Relaxed structures from a DFT study of the hcp Ru(0001) / 3.5 O atoms per nm² / hcp Ru(0001) junction

They can include metastable forms and reference structures, such as a clean host or a free molecule. Learned potentials proposed many of the starting structures, and made any amorphous part.

The stack (O2Ru89), relaxed in r2SCAN under constraints:
91
Lattice="8.1131 0 0 -4.0565 7.0261 0 0 0 33" pbc="T T F"
Ru 0 1.561 6.5
Ru 2.704 1.561 6.5
Ru 5.409 1.561 6.5
Ru -1.352 3.903 6.5
Ru 1.352 3.903 6.5
Ru 4.057 3.903 6.5
Ru -2.704 6.245 6.5
Ru 0 6.245 6.5
Ru 2.704 6.245 6.5
Ru 0 0 8.631
Ru 2.704 0 8.631
Ru 5.409 0 8.631
Ru -1.352 2.342 8.631
Ru 1.352 2.342 8.631
Ru 4.057 2.342 8.631
Ru -2.704 4.684 8.631
Ru 0 4.684 8.631
Ru 2.704 4.684 8.631
Ru -0.001 1.562 10.742
Ru 2.704 1.565 10.748
Ru 5.409 1.562 10.742
Ru -1.352 3.902 10.742
Ru -2.708 6.243 10.748
Ru 0.004 6.243 10.748
Ru 1.351 3.902 10.751
Ru 4.058 3.902 10.751
Ru 2.704 6.246 10.751
Ru 5.41 0 12.9
Ru 8.111 0 12.9
Ru -1.352 2.341 12.887
Ru 1.35 2.342 12.9
Ru 4.058 2.342 12.9
Ru 0 4.682 12.9
Ru 2.704 4.682 12.887
Ru 5.408 4.682 12.9
Ru -1.352 7.024 12.869
Ru -0.011 1.567 15.046
Ru 2.704 1.631 15.013
Ru 5.419 1.567 15.046
Ru -1.353 3.889 15.046
Ru 1.347 3.9 15.031
Ru 4.06 3.9 15.031
Ru -2.763 6.211 15.014
Ru 0.058 6.211 15.014
Ru 2.704 6.249 15.031
O 2.704 0.002 16.066
Ru 5.483 0.002 17.181
Ru 8.038 0.002 17.181
Ru -1.353 2.344 17.183
Ru 1.314 2.408 17.181
Ru 4.094 2.408 17.181
Ru 0.037 4.621 17.182
Ru 5.371 4.621 17.182
Ru 2.704 4.685 17.184
O 2.704 0.002 18.308
Ru -0.016 1.573 19.331
Ru 5.424 1.573 19.332
Ru -1.353 3.886 19.331
Ru 1.347 3.903 19.349
Ru 4.06 3.903 19.349
Ru 2.704 6.253 19.349
Ru 2.704 1.632 19.359
Ru -2.764 6.214 19.359
Ru 0.059 6.214 19.359
Ru 2.704 0.002 21.513
Ru 5.41 0.001 21.489
Ru 8.11 0.001 21.489
Ru -1.353 2.345 21.502
Ru 1.351 2.347 21.488
Ru 4.057 2.347 21.488
Ru 0.002 4.685 21.489
Ru 2.704 4.685 21.504
Ru 5.406 4.685 21.489
Ru -0.001 1.563 23.615
Ru 2.704 1.563 23.615
Ru 5.408 1.563 23.615
Ru -1.353 3.906 23.615
Ru 1.351 3.906 23.615
Ru 4.056 3.906 23.615
Ru -2.705 6.248 23.615
Ru -0.001 6.248 23.615
Ru 2.704 6.248 23.615
Ru -0.001 0.002 25.746
Ru 2.704 0.002 25.746
Ru 5.408 0.002 25.746
Ru -1.353 2.344 25.746
Ru 1.351 2.344 25.746
Ru 4.056 2.344 25.746
Ru -2.705 4.686 25.746
Ru -0.001 4.686 25.746
Ru 2.704 4.686 25.746

The stack (O2Ru89), relaxed in r2SCAN under constraints:
91
Lattice="8.1131 0 0 -4.0565 7.0261 0 0 0 33" pbc="T T F"
Ru 0 1.561 6.5
Ru 2.704 1.561 6.5
Ru 5.409 1.561 6.5
Ru -1.352 3.903 6.5
Ru 1.352 3.903 6.5
Ru 4.057 3.903 6.5
Ru -2.704 6.245 6.5
Ru 0 6.245 6.5
Ru 2.704 6.245 6.5
Ru 0 0 8.631
Ru 2.704 0 8.631
Ru 5.409 0 8.631
Ru -1.352 2.342 8.631
Ru 1.352 2.342 8.631
Ru 4.057 2.342 8.631
Ru -2.704 4.684 8.631
Ru 0 4.684 8.631
Ru 2.704 4.684 8.631
Ru 1.352 3.904 10.733
Ru -2.708 6.248 10.736
Ru 0.002 1.559 10.763
Ru 2.704 1.559 10.762
Ru 5.409 1.56 10.75
Ru -1.351 3.904 10.754
Ru 4.058 3.905 10.761
Ru 0 6.245 10.754
Ru 2.707 6.243 10.762
Ru 5.411 0.016 12.912
Ru 8.109 0.002 12.886
Ru 1.347 2.294 12.906
Ru 4.072 2.334 12.894
Ru 6.748 2.334 12.911
Ru -2.697 4.682 12.896
Ru -0.056 4.717 12.878
Ru 2.745 4.713 12.906
Ru -1.346 7.021 12.897
O 1.31 3.928 14.005
Ru 2.703 1.405 15.03
Ru 4.193 3.983 15.031
Ru -0.061 1.503 15.064
Ru 5.421 1.554 15.06
Ru -1.372 3.909 15.071
Ru -2.702 6.244 15.068
Ru -0.015 6.262 15.07
Ru 2.724 6.326 15.065
O 2.531 3.224 15.854
Ru 5.39 0.007 17.201
Ru 8.102 0.011 17.22
Ru 1.268 2.333 17.242
Ru 4.057 2.346 17.211
Ru 6.75 2.359 17.201
Ru -2.692 4.707 17.231
Ru -0.016 4.699 17.226
Ru 2.674 4.765 17.241
Ru -1.362 7.01 17.23
Ru -0.031 1.571 19.349
Ru 5.382 1.579 19.33
Ru 1.32 3.925 19.345
Ru -2.72 6.257 19.35
Ru 2.683 6.273 19.349
Ru 2.68 1.571 19.353
Ru -1.367 3.917 19.355
Ru 4.037 3.923 19.353
Ru -0.017 6.256 19.355
Ru 2.685 0.016 21.497
Ru 5.387 0.018 21.49
Ru 8.093 0.015 21.493
Ru 1.329 2.356 21.492
Ru 4.037 2.357 21.478
Ru 6.738 2.356 21.491
Ru -0.02 4.699 21.496
Ru 2.684 4.702 21.491
Ru 5.387 4.698 21.496
Ru -0.02 1.576 23.612
Ru 2.684 1.576 23.612
Ru 5.388 1.576 23.612
Ru -1.373 3.918 23.612
Ru 1.332 3.918 23.612
Ru 4.036 3.918 23.612
Ru -2.725 6.26 23.612
Ru -0.02 6.26 23.612
Ru 2.684 6.26 23.612
Ru 2.684 0.015 25.743
Ru 5.388 0.015 25.743
Ru 8.093 0.015 25.743
Ru 1.332 2.357 25.743
Ru 4.036 2.357 25.743
Ru 6.741 2.357 25.743
Ru -0.02 4.699 25.743
Ru 2.684 4.699 25.743
Ru 5.388 4.699 25.743

The stack (O2Ru89), relaxed in r2SCAN under constraints:
91
Lattice="8.1131 0 0 -4.0565 7.0261 0 0 0 33" pbc="T T F"
Ru 0 1.561 6.5
Ru 2.704 1.561 6.5
Ru 5.409 1.561 6.5
Ru -1.352 3.903 6.5
Ru 1.352 3.903 6.5
Ru 4.057 3.903 6.5
Ru -2.704 6.245 6.5
Ru 0 6.245 6.5
Ru 2.704 6.245 6.5
Ru 0 0 8.631
Ru 2.704 0 8.631
Ru 5.409 0 8.631
Ru -1.352 2.342 8.631
Ru 1.352 2.342 8.631
Ru 4.057 2.342 8.631
Ru -2.704 4.684 8.631
Ru 0 4.684 8.631
Ru 2.704 4.684 8.631
Ru -1.349 3.904 10.747
Ru -2.702 6.245 10.748
Ru 0.001 6.245 10.744
Ru 0.003 1.562 10.759
Ru 2.706 1.561 10.751
Ru 5.408 1.561 10.751
Ru 1.354 3.903 10.751
Ru 4.059 3.903 10.751
Ru 2.706 6.243 10.751
Ru 2.717 0.005 12.891
Ru 1.36 2.346 12.897
Ru 4.055 2.349 12.894
Ru -1.35 2.35 12.885
Ru -2.696 4.687 12.902
Ru 0.011 4.691 12.891
Ru 2.711 4.676 12.894
Ru -4.048 7.021 12.885
Ru 1.349 7.022 12.9
Ru 0.048 1.586 14.999
Ru 2.722 1.556 15.044
Ru 5.418 1.586 15.021
Ru -1.336 3.923 15.017
Ru 1.359 3.916 15.044
Ru 4.063 3.903 15.023
Ru -2.677 6.244 15.018
Ru -0.003 6.24 15.014
Ru 2.732 6.236 15.023
O 6.248 0.482 16.5
Ru 1.358 2.346 17.172
Ru -1.343 2.411 17.158
Ru 4.004 2.402 17.174
Ru 2.731 4.608 17.174
Ru -0.023 4.656 17.168
Ru 5.407 4.682 17.179
Ru -3.992 7 17.159
Ru -1.386 7.019 17.167
O 1.26 6.97 18.359
Ru -0.003 1.558 19.337
Ru 2.673 1.557 19.326
Ru -1.362 3.877 19.326
Ru 1.335 3.875 19.325
Ru -2.732 6.247 19.326
Ru 5.381 1.61 19.369
Ru 4.036 3.89 19.352
Ru -0.119 6.175 19.401
Ru 2.735 6.194 19.369
Ru 1.331 2.328 21.5
Ru 4.034 2.333 21.486
Ru 6.741 2.331 21.485
Ru -0.027 4.66 21.495
Ru 2.687 4.667 21.487
Ru 5.387 4.669 21.508
Ru -1.384 7.013 21.495
Ru 1.326 7.009 21.518
Ru 4.038 7.011 21.486
Ru -0.019 1.547 23.617
Ru 2.685 1.547 23.617
Ru 5.389 1.547 23.617
Ru -1.372 3.889 23.617
Ru 1.333 3.889 23.617
Ru 4.037 3.889 23.617
Ru -2.724 6.231 23.617
Ru -0.019 6.231 23.617
Ru 2.685 6.231 23.617
Ru 1.333 2.328 25.748
Ru 4.037 2.328 25.748
Ru 6.741 2.328 25.748
Ru -0.019 4.67 25.748
Ru 2.685 4.67 25.748
Ru 5.389 4.67 25.748
Ru -1.372 7.012 25.748
Ru 1.333 7.012 25.748
Ru 4.037 7.012 25.748

The stack (O2Ru89), relaxed in r2SCAN under constraints:
91
Lattice="8.1131 0 0 -4.0565 7.0261 0 0 0 33" pbc="T T F"
Ru 0 1.561 6.5
Ru 2.704 1.561 6.5
Ru 5.409 1.561 6.5
Ru -1.352 3.903 6.5
Ru 1.352 3.903 6.5
Ru 4.057 3.903 6.5
Ru -2.704 6.245 6.5
Ru 0 6.245 6.5
Ru 2.704 6.245 6.5
Ru 0 0 8.631
Ru 2.704 0 8.631
Ru 5.409 0 8.631
Ru -1.352 2.342 8.631
Ru 1.352 2.342 8.631
Ru 4.057 2.342 8.631
Ru -2.704 4.684 8.631
Ru 0 4.684 8.631
Ru 2.704 4.684 8.631
Ru 5.411 1.56 10.75
Ru 4.057 3.903 10.746
Ru -2.704 6.245 10.747
Ru 0.001 6.243 10.749
Ru 2.704 6.245 10.743
Ru -0.001 1.562 10.755
Ru 2.703 1.562 10.756
Ru -1.352 3.903 10.754
Ru 1.35 3.903 10.755
Ru -0.003 0.005 12.891
Ru 5.409 0 12.897
Ru -1.356 2.349 12.905
Ru 1.351 2.343 12.894
Ru 4.06 2.345 12.886
Ru -0.008 4.683 12.904
Ru 2.699 4.685 12.891
Ru 5.405 4.686 12.896
Ru -1.352 7.022 12.885
Ru -0.012 1.572 15.024
Ru 2.673 1.578 15.015
Ru 5.395 1.566 15.039
Ru -1.366 3.91 15.022
Ru 1.336 3.907 15.025
Ru 4.049 3.904 15.025
Ru -2.71 6.25 15.025
Ru 2.718 6.237 14.965
Ru -0.012 6.253 15.04
O 4.595 0.472 16.615
Ru 0.037 0.057 17.106
Ru 2.675 4.626 17.107
Ru -1.317 2.418 17.187
Ru 1.33 2.358 17.188
Ru 4.073 2.383 17.189
Ru -0.046 4.62 17.187
Ru -2.704 4.686 17.183
Ru -1.378 6.995 17.19
O 2.308 6.475 17.575
Ru -0.023 1.588 19.344
Ru 2.701 1.565 19.33
Ru -1.377 3.919 19.349
Ru 1.319 3.911 19.345
Ru 4.036 3.908 19.332
Ru -2.719 6.263 19.33
Ru 5.388 1.587 19.392
Ru -0.031 6.253 19.393
Ru 2.656 6.275 19.481
Ru -0.007 0.023 21.499
Ru 2.676 0.014 21.486
Ru 5.379 0.019 21.497
Ru 1.329 2.357 21.488
Ru 4.032 2.363 21.486
Ru 6.738 2.365 21.495
Ru -0.029 4.696 21.495
Ru 2.683 4.683 21.5
Ru 5.389 4.698 21.483
Ru -0.025 1.577 23.612
Ru 2.679 1.577 23.612
Ru 5.383 1.577 23.612
Ru -1.377 3.919 23.612
Ru 1.327 3.919 23.612
Ru 4.031 3.919 23.612
Ru -2.73 6.261 23.612
Ru -0.025 6.261 23.612
Ru 2.679 6.261 23.612
Ru 2.679 0.015 25.743
Ru 5.383 0.015 25.743
Ru 8.088 0.015 25.743
Ru 1.327 2.357 25.743
Ru 4.031 2.357 25.743
Ru 6.736 2.357 25.743
Ru -0.025 4.7 25.743
Ru 2.679 4.7 25.743
Ru 5.383 4.7 25.743

The stack (O2Ru89), relaxed in r2SCAN under constraints:
91
Lattice="8.1131 0 0 -4.0565 7.0261 0 0 0 33" pbc="T T F"
Ru 0 1.561 6.5
Ru 2.704 1.561 6.5
Ru 5.409 1.561 6.5
Ru -1.352 3.903 6.5
Ru 1.352 3.903 6.5
Ru 4.057 3.903 6.5
Ru -2.704 6.245 6.5
Ru 0 6.245 6.5
Ru 2.704 6.245 6.5
Ru 0 0 8.631
Ru 2.704 0 8.631
Ru 5.409 0 8.631
Ru -1.352 2.342 8.631
Ru 1.352 2.342 8.631
Ru 4.057 2.342 8.631
Ru -2.704 4.684 8.631
Ru 0 4.684 8.631
Ru 2.704 4.684 8.631
Ru 0 1.561 10.718
Ru 4.056 3.904 10.738
Ru 2.704 1.563 10.76
Ru 5.408 1.563 10.76
Ru -1.354 3.903 10.761
Ru 1.354 3.903 10.761
Ru -2.704 6.243 10.761
Ru 0 6.245 10.767
Ru 2.704 6.243 10.761
Ru 4.056 2.336 12.882
Ru 1.402 2.371 12.876
Ru 6.71 2.371 12.876
Ru -2.699 4.687 12.883
Ru 0 4.694 12.898
Ru 2.698 4.687 12.883
Ru -1.344 7.022 12.897
Ru 1.344 7.022 12.897
Ru 4.056 6.967 12.874
O -0.001 1.561 13.954
Ru 4.056 3.904 15.05
Ru 2.816 1.559 15.079
Ru 5.296 1.559 15.079
Ru -1.408 4.001 15.078
Ru 1.407 4.001 15.078
Ru -2.646 6.15 15.079
Ru 0 6.245 15.109
Ru 2.645 6.15 15.079
O 0 1.562 16.202
Ru 2.71 3.125 17.247
Ru 5.403 3.125 17.247
Ru 4.056 5.457 17.246
Ru 1.405 0.749 17.272
Ru 6.707 0.749 17.272
Ru 4.056 0.786 17.264
Ru 0 3.185 17.273
Ru -1.359 5.461 17.263
Ru 1.358 5.461 17.263
Ru -0.001 1.56 19.426
Ru 2.702 1.561 19.376
Ru 5.41 1.561 19.376
Ru -1.353 3.901 19.376
Ru 1.352 3.901 19.376
Ru 4.056 3.902 19.369
Ru -2.706 6.246 19.376
Ru -0.001 6.244 19.402
Ru 2.705 6.246 19.376
Ru 1.355 0.777 21.53
Ru 4.056 0.783 21.524
Ru 6.756 0.777 21.53
Ru -0.001 3.125 21.531
Ru 2.707 3.123 21.538
Ru 5.405 3.123 21.538
Ru -1.356 5.462 21.524
Ru 1.355 5.462 21.524
Ru 4.056 5.459 21.537
Ru -0.001 1.56 23.652
Ru 2.703 1.56 23.652
Ru 5.408 1.56 23.652
Ru -1.353 3.902 23.652
Ru 1.351 3.902 23.652
Ru 4.056 3.902 23.652
Ru -2.705 6.244 23.652
Ru -0.001 6.244 23.652
Ru 2.703 6.244 23.652
Ru 1.351 0.779 25.783
Ru 4.056 0.779 25.783
Ru 6.76 0.779 25.783
Ru -0.001 3.122 25.783
Ru 2.703 3.122 25.783
Ru 5.408 3.122 25.783
Ru -1.353 5.464 25.783
Ru 1.351 5.464 25.783
Ru 4.056 5.464 25.783

The stack (O2Ru89), relaxed in r2SCAN under constraints:
91
Lattice="8.1131 0 0 -4.0565 7.0261 0 0 0 33" pbc="T T F"
Ru 0 1.561 6.5
Ru 2.704 1.561 6.5
Ru 5.409 1.561 6.5
Ru -1.352 3.903 6.5
Ru 1.352 3.903 6.5
Ru 4.057 3.903 6.5
Ru -2.704 6.245 6.5
Ru 0 6.245 6.5
Ru 2.704 6.245 6.5
Ru 0 0 8.631
Ru 2.704 0 8.631
Ru 5.409 0 8.631
Ru -1.352 2.342 8.631
Ru 1.352 2.342 8.631
Ru 4.057 2.342 8.631
Ru -2.704 4.684 8.631
Ru 0 4.684 8.631
Ru 2.704 4.684 8.631
Ru 4.056 3.904 10.748
Ru 0.001 6.245 10.741
Ru -0.001 1.562 10.77
Ru 2.701 1.567 10.753
Ru 5.407 1.565 10.755
Ru -1.357 3.901 10.755
Ru 1.356 3.9 10.754
Ru -2.712 6.244 10.753
Ru 2.708 6.243 10.754
Ru 2.68 0.013 12.873
Ru 5.439 0.016 12.862
Ru 1.353 2.343 12.911
Ru 4.054 2.35 12.9
Ru 6.756 2.344 12.908
Ru 0 4.649 12.862
Ru 2.709 4.681 12.922
Ru 5.401 4.682 12.9
Ru 4.056 7.023 12.911
Ru -0.01 6.251 14.797
Ru 2.693 1.555 15.024
Ru 5.411 1.569 15.048
Ru -1.357 3.897 15.048
Ru 1.353 3.896 15.048
Ru 4.053 3.904 15.044
Ru 2.711 6.248 15.049
Ru -2.705 6.258 15.022
Ru 0.01 1.556 15.076
O -0.263 6.402 16.663
Ru -1.353 2.346 17.195
Ru 1.357 2.355 17.194
Ru 4.086 2.402 17.184
Ru 5.373 4.633 17.182
Ru 2.72 4.678 17.208
Ru 4.055 7.021 17.192
Ru 5.503 0.044 17.288
Ru 0.011 4.586 17.29
O 2.645 0.038 18.387
Ru -0.002 1.566 19.358
Ru 5.43 1.583 19.377
Ru 2.707 1.652 19.42
Ru -1.356 3.881 19.376
Ru 1.36 3.891 19.378
Ru 4.068 3.901 19.381
Ru -2.778 6.204 19.419
Ru 0.046 6.224 19.43
Ru 2.724 6.252 19.379
Ru 0.003 -0.001 21.534
Ru 5.422 -0.001 21.533
Ru -1.341 2.341 21.546
Ru 1.357 2.348 21.533
Ru 4.069 2.349 21.53
Ru -2.701 4.678 21.531
Ru 0.011 4.68 21.533
Ru 2.709 0.002 21.559
Ru 2.714 4.682 21.551
Ru 0.008 1.561 23.659
Ru 2.713 1.561 23.659
Ru 5.417 1.561 23.659
Ru -1.344 3.903 23.659
Ru 1.36 3.903 23.659
Ru 4.065 3.903 23.659
Ru -2.696 6.245 23.659
Ru 0.008 6.245 23.659
Ru 2.713 6.245 23.659
Ru 0.008 0 25.79
Ru 2.713 0 25.79
Ru 5.417 0 25.79
Ru -1.344 2.342 25.79
Ru 1.36 2.342 25.79
Ru 4.065 2.342 25.79
Ru -2.696 4.684 25.79
Ru 0.008 4.684 25.79
Ru 2.713 4.684 25.79

The stack (O2Ru89), relaxed in r2SCAN under constraints:
91
Lattice="8.1131 0 0 -4.0565 7.0261 0 0 0 33" pbc="T T F"
Ru 0 1.561 6.5
Ru 2.704 1.561 6.5
Ru 5.409 1.561 6.5
Ru -1.352 3.903 6.5
Ru 1.352 3.903 6.5
Ru 4.057 3.903 6.5
Ru -2.704 6.245 6.5
Ru 0 6.245 6.5
Ru 2.704 6.245 6.5
Ru 0 0 8.631
Ru 2.704 0 8.631
Ru 5.409 0 8.631
Ru -1.352 2.342 8.631
Ru 1.352 2.342 8.631
Ru 4.057 2.342 8.631
Ru -2.704 4.684 8.631
Ru 0 4.684 8.631
Ru 2.704 4.684 8.631
Ru -0.017 1.548 10.739
Ru 2.722 1.545 10.742
Ru -1.358 3.901 10.748
Ru 1.348 3.915 10.741
Ru 4.069 3.902 10.75
Ru 5.409 1.561 10.753
Ru -2.702 6.235 10.764
Ru -0.007 6.244 10.76
Ru 2.71 6.249 10.754
Ru 1.348 2.37 12.727
Ru 2.707 4.689 12.828
Ru 0.007 0.006 12.908
Ru 4.059 2.327 12.903
Ru 6.756 2.343 12.919
Ru -2.691 4.672 12.926
Ru -0.006 4.683 12.868
Ru -1.361 7.007 12.908
Ru 1.332 7.017 12.912
O 1.306 2.668 14.636
Ru 4.103 3.851 15.016
Ru 2.667 6.283 14.957
Ru 5.383 1.534 15.079
Ru -1.367 3.877 15.088
Ru -2.708 6.203 15.084
Ru -0.024 6.205 15.083
Ru -0.098 1.498 15.211
Ru 2.753 1.466 15.173
O 2.3 4.473 15.498
Ru 6.726 2.298 17.246
Ru 5.391 4.635 17.246
Ru -1.367 6.952 17.24
Ru 1.316 6.964 17.241
Ru 1.317 2.273 17.325
Ru 4.04 2.28 17.259
Ru -0.025 4.62 17.279
Ru 4.021 6.95 17.253
Ru 2.655 4.613 17.402
Ru -0.029 1.488 19.39
Ru 2.681 1.486 19.396
Ru 5.376 1.492 19.392
Ru -1.382 3.846 19.382
Ru 1.313 3.835 19.401
Ru 4.047 3.832 19.406
Ru -2.727 6.18 19.382
Ru -0.03 6.182 19.397
Ru 2.676 6.196 19.408
Ru 1.321 2.275 21.541
Ru 4.028 2.275 21.535
Ru 6.732 2.277 21.521
Ru -0.031 4.618 21.539
Ru 2.677 4.618 21.547
Ru 5.382 4.619 21.534
Ru -1.38 6.959 21.543
Ru 1.321 6.961 21.538
Ru 4.029 6.96 21.538
Ru -0.028 1.496 23.66
Ru 2.677 1.496 23.66
Ru 5.381 1.496 23.66
Ru -1.38 3.838 23.66
Ru 1.325 3.838 23.66
Ru 4.029 3.838 23.66
Ru -2.732 6.18 23.66
Ru -0.028 6.18 23.66
Ru 2.677 6.18 23.66
Ru 1.325 2.277 25.791
Ru 4.029 2.277 25.791
Ru 6.733 2.277 25.791
Ru -0.028 4.619 25.791
Ru 2.677 4.619 25.791
Ru 5.381 4.619 25.791
Ru -1.38 6.961 25.791
Ru 1.325 6.961 25.791
Ru 4.029 6.961 25.791

The stack (O2Ru89), relaxed in r2SCAN under constraints:
91
Lattice="8.1131 0 0 -4.0565 7.0261 0 0 0 33" pbc="T T F"
Ru 0 1.561 6.5
Ru 2.704 1.561 6.5
Ru 5.409 1.561 6.5
Ru -1.352 3.903 6.5
Ru 1.352 3.903 6.5
Ru 4.057 3.903 6.5
Ru -2.704 6.245 6.5
Ru 0 6.245 6.5
Ru 2.704 6.245 6.5
Ru 0 0 8.631
Ru 2.704 0 8.631
Ru 5.409 0 8.631
Ru -1.352 2.342 8.631
Ru 1.352 2.342 8.631
Ru 4.057 2.342 8.631
Ru -2.704 4.684 8.631
Ru 0 4.684 8.631
Ru 2.704 4.684 8.631
Ru 0.001 1.56 10.738
Ru 4.054 3.906 10.742
Ru 2.704 1.564 10.761
Ru 5.414 1.563 10.764
Ru -1.351 3.898 10.764
Ru 1.353 3.9 10.763
Ru -2.706 6.243 10.761
Ru 0.001 6.244 10.752
Ru 2.707 6.246 10.763
Ru 4.065 2.345 12.89
Ru 1.386 2.37 12.918
Ru 6.725 2.363 12.912
Ru -0.001 4.699 12.912
Ru 2.698 4.688 12.888
Ru 5.41 4.676 12.89
Ru -1.341 7.02 12.89
Ru 1.339 7.02 12.91
Ru 4.05 6.983 12.918
O -0.014 1.57 14.068
Ru 2.818 1.614 15.001
Ru 4.047 3.909 15.033
Ru 1.361 3.983 15.046
Ru -2.693 6.123 15.002
Ru -0.006 6.25 15.036
Ru 2.639 6.199 15.047
Ru 5.359 1.57 15.051
Ru -1.385 3.942 15.051
O 1.253 0.84 16.158
Ru 5.366 0.055 17.201
Ru -0.069 4.693 17.2
Ru 2.69 4.693 17.219
Ru 4.057 2.386 17.251
Ru 6.67 2.395 17.287
Ru 1.302 2.5 17.291
Ru 5.371 4.661 17.251
Ru -1.339 7.019 17.27
Ru 3.894 6.992 17.29
Ru 1.31 0.806 19.443
Ru 4.013 0.792 19.4
Ru 6.723 0.797 19.4
Ru -0.031 3.149 19.4
Ru 2.657 3.142 19.399
Ru 5.38 3.14 19.422
Ru -1.383 5.498 19.4
Ru 1.314 5.488 19.434
Ru 4.017 5.498 19.399
Ru 2.666 0.023 21.54
Ru 5.373 0.024 21.528
Ru 8.075 0.023 21.542
Ru 1.314 2.365 21.542
Ru 4.019 2.365 21.539
Ru 6.722 2.365 21.548
Ru -0.038 4.705 21.528
Ru 2.668 4.707 21.523
Ru 5.371 4.707 21.538
Ru 1.314 0.804 23.659
Ru 4.019 0.804 23.659
Ru 6.723 0.804 23.659
Ru -0.038 3.146 23.659
Ru 2.667 3.146 23.659
Ru 5.371 3.146 23.659
Ru -1.39 5.488 23.659
Ru 1.314 5.488 23.659
Ru 4.019 5.488 23.659
Ru 2.667 0.023 25.79
Ru 5.371 0.023 25.79
Ru 8.075 0.023 25.79
Ru 1.314 2.365 25.79
Ru 4.019 2.365 25.79
Ru 6.723 2.365 25.79
Ru -0.038 4.707 25.79
Ru 2.667 4.707 25.79
Ru 5.371 4.707 25.79

The stack (O2Ru90), relaxed in r2SCAN under constraints:
92
Lattice="8.1131 0 0 -4.0565 7.0261 0 0 0 33" pbc="T T F"
Ru 0 1.561 6.5
Ru 2.704 1.561 6.5
Ru 5.409 1.561 6.5
Ru -1.352 3.903 6.5
Ru 1.352 3.903 6.5
Ru 4.057 3.903 6.5
Ru -2.704 6.245 6.5
Ru 0 6.245 6.5
Ru 2.704 6.245 6.5
Ru 0 0 8.631
Ru 2.704 0 8.631
Ru 5.409 0 8.631
Ru -1.352 2.342 8.631
Ru 1.352 2.342 8.631
Ru 4.057 2.342 8.631
Ru -2.704 4.684 8.631
Ru 0 4.684 8.631
Ru 2.704 4.684 8.631
Ru 0.002 1.562 10.735
Ru 2.712 1.557 10.745
Ru 1.353 3.91 10.746
Ru 5.403 1.564 10.758
Ru -1.353 3.914 10.758
Ru 4.059 3.905 10.767
Ru -2.694 6.238 10.759
Ru -0.004 6.243 10.758
Ru 2.705 6.237 10.759
Ru 1.401 2.367 12.848
Ru 6.739 2.376 12.845
Ru 4.077 6.987 12.846
Ru 4.041 2.351 12.916
Ru -2.7 4.684 12.924
Ru 0.003 4.684 12.923
Ru 2.706 4.661 12.917
Ru -1.35 7.024 12.924
Ru 1.345 7.02 12.889
Ru 0.018 1.57 14.74
Ru 5.406 1.746 14.96
Ru 2.864 6.147 14.961
Ru -0.111 6.178 15.007
Ru 2.703 1.563 15.13
Ru -1.326 3.888 15.133
Ru 1.354 3.896 15.13
Ru -2.702 6.27 15.132
Ru 4.02 3.879 15.172
O 5.474 0.035 15.826
O -0.079 1.514 16.647
Ru 4.039 2.305 17.341
Ru -2.682 4.696 17.301
Ru -0.017 4.68 17.343
Ru 2.664 4.687 17.34
Ru -1.366 7.012 17.344
Ru 1.448 2.397 17.466
Ru 6.586 2.428 17.512
Ru 4.044 6.829 17.513
Ru 1.319 7.005 17.733
Ru 2.687 1.551 19.549
Ru 4.038 3.891 19.549
Ru -0.008 1.556 19.584
Ru 5.374 1.589 19.627
Ru -1.369 3.914 19.556
Ru 1.335 3.892 19.55
Ru -2.703 6.224 19.557
Ru -0.064 6.208 19.625
Ru 2.711 6.199 19.628
Ru 1.342 2.333 21.715
Ru 4.031 2.338 21.715
Ru 6.746 2.338 21.714
Ru -0.015 4.665 21.727
Ru 2.69 4.661 21.715
Ru 5.391 4.671 21.706
Ru -1.375 7.019 21.728
Ru 1.335 7.014 21.739
Ru 4.048 7.011 21.715
Ru -0.015 1.549 23.842
Ru 2.69 1.549 23.842
Ru 5.394 1.549 23.842
Ru -1.367 3.892 23.842
Ru 1.338 3.892 23.842
Ru 4.042 3.892 23.842
Ru -2.719 6.234 23.842
Ru -0.015 6.234 23.842
Ru 2.69 6.234 23.842
Ru 1.338 2.33 25.973
Ru 4.042 2.33 25.973
Ru 6.746 2.33 25.973
Ru -0.015 4.672 25.973
Ru 2.69 4.672 25.973
Ru 5.394 4.672 25.973
Ru -1.367 7.014 25.973
Ru 1.338 7.014 25.973
Ru 4.042 7.014 25.973
